Relaxed surfaces of Mg3Ga3N5 (R-3m)

Miller indices refer to the conventional cell with roughly a = 6.6 Å, c = 41.1 Å. A slab's termination, or an adsorbate's site, needn't be the most stable one. Unless it was free, the lattice is the bulk crystal's, which may come from another functional.

A (0001) slab (12 Ga, 12 Mg and 20 N atoms), relaxed in r2SCAN:
44
Lattice="6.6525 0 0 -3.3262 5.7612 0 0 0 26.2534" pbc="T T F"
Mg -1.651 2.887 7.293
Mg 1.651 2.887 7.293
Mg 0 5.748 7.293
Ga 0 0 7.355
N 0 3.841 7.52
N 1.596 0.921 7.589
N 5.057 0.921 7.589
N 3.326 3.919 7.589
Ga 0 3.841 9.42
Ga 1.685 0.973 9.537
Ga 4.968 0.973 9.537
Ga 3.326 3.816 9.537
N 3.326 0.001 10.066
N 1.664 2.88 10.066
N 4.988 2.88 10.066
N 0 0 10.28
Mg -1.611 2.911 12.065
Mg 1.611 2.911 12.065
Mg 0 5.701 12.065
Ga 0 0 12.183
N 1.663 0.96 13.127
N 4.989 0.96 13.127
N 0 3.841 13.127
N 3.326 3.841 13.127
Ga 3.326 1.92 14.071
Mg 0 1.98 14.188
Mg -1.611 4.771 14.188
Mg 1.611 4.771 14.188
N 3.326 1.92 15.974
N 0 1.919 16.187
N -1.664 4.802 16.187
N 1.664 4.802 16.187
Ga 1.641 0.948 16.717
Ga 5.011 0.948 16.717
Ga 3.326 3.866 16.717
Ga 0 3.841 16.834
N 1.731 0.999 18.664
N 4.922 0.999 18.664
N 0 3.841 18.733
N 3.326 3.763 18.664
Ga 3.326 1.92 18.898
Mg 0 1.934 18.96
Mg -1.651 4.794 18.96
Mg 1.651 4.794 18.96
